Relaxed crystal structures

BaLa2In2O7 (P42/mnm), relaxed in HSE06:
{"group": "P4_2/mnm", "cell": {"a": 5.933, "c": 20.738}, "sites": [["Ba", "4f", 0.2419, 0.2419, 0], ["La", "8j", 0.2245, 0.2245, 0.1847], ["In", "8j", 0.242, 0.242, 0.3988], ["O", "4e", 0, 0, 0.0909], ["O", "4e", 0, 0, 0.3675], ["O", "4g", 0.2982, 0.7018, 0], ["O", "8h", 0, 0.5, 0.1138], ["O", "8j", 0.3156, 0.3156, 0.2897]]}

La2InAlO6 (P21/c), relaxed in HSE06:
{"group": "P2_1/n", "cell": {"a": 5.57, "b": 5.643, "c": 7.922, "beta": 90.41}, "sites": [["La", "4e", 0.9901, 0.0387, 0.2504], ["In", "2c", 0, 0.5, 0], ["Al", "2b", 0.5, 0, 0], ["O", "4e", 0.0856, 0.4765, 0.2646], ["O", "4e", 0.6961, 0.2758, 0.0479], ["O", "4e", 0.2264, 0.1978, 0.9555]]}

Ca2InTaO6 (P21/c), relaxed in HSE06:
{"group": "P2_1/n", "cell": {"a": 5.517, "b": 5.711, "c": 7.92, "beta": 89.84}, "sites": [["Ca", "4e", 0.986, 0.0528, 0.2472], ["In", "2c", 0, 0.5, 0], ["Ta", "2b", 0.5, 0, 0], ["O", "4e", 0.1042, 0.4598, 0.2614], ["O", "4e", 0.6865, 0.2865, 0.0591], ["O", "4e", 0.2093, 0.1905, 0.9494]]}

CeIn(BO3)2 (R-3), relaxed in HSE06:
{"group": "R-3", "cell": {"a": 4.972, "c": 16.751}, "sites": [["Ce", "3a", 0, 0, 0], ["In", "3b", 0, 0, 0.5], ["B", "6c", 0, 0, 0.2415], ["O", "18f", 0.2625, 0.9744, 0.2441]]}

MgIn2Ti(BO3)4 (P-1), relaxed in HSE06:
{"group": "P-1", "cell": {"a": 4.728, "b": 5.717, "c": 7.454, "alpha": 75.73, "beta": 90.21, "gamma": 90.07}, "sites": [["Mg", "1a", 0, 0, 0], ["Ti", "1h", 0.5, 0.5, 0.5], ["In", "1b", 0, 0, 0.5], ["In", "1e", 0.5, 0.5, 0], ["B", "2i", -0.0073, 0.5116, 0.2548], ["B", "2i", 0.5099, 0.003, 0.752], ["O", "2i", 0.2854, 0.5021, 0.2731], ["O", "2i", 0.833, 0.3725, 0.399], ["O", "2i", 0.866, 0.647, 0.1038], ["O", "2i", 0.7971, -0.0084, 0.7508], ["O", "2i", 0.3518, 0.8603, 0.8864], ["O", "2i", 0.374, 0.1663, 0.6035]]}

CeSc3In4(BO3)8 (R-3), relaxed in HSE06:
{"group": "R-3", "cell": {"a": 9.667, "c": 15.836}, "sites": [["Ce", "3a", 0, 0, 0], ["Sc", "9e", 0.5, 0, 0], ["In", "3b", 0, 0, 0.5], ["In", "9d", 0.5, 0, 0.5], ["B", "6c", 0, 0, 0.2529], ["B", "18f", 0.0077, 0.5059, 0.2465], ["O", "18f", 0.8661, 0.5049, 0.2387], ["O", "18f", 0.856, 0.9976, 0.2532], ["O", "18f", 0.3594, 0.9979, 0.2543], ["O", "18f", 0.3504, 0.498, 0.2499]]}
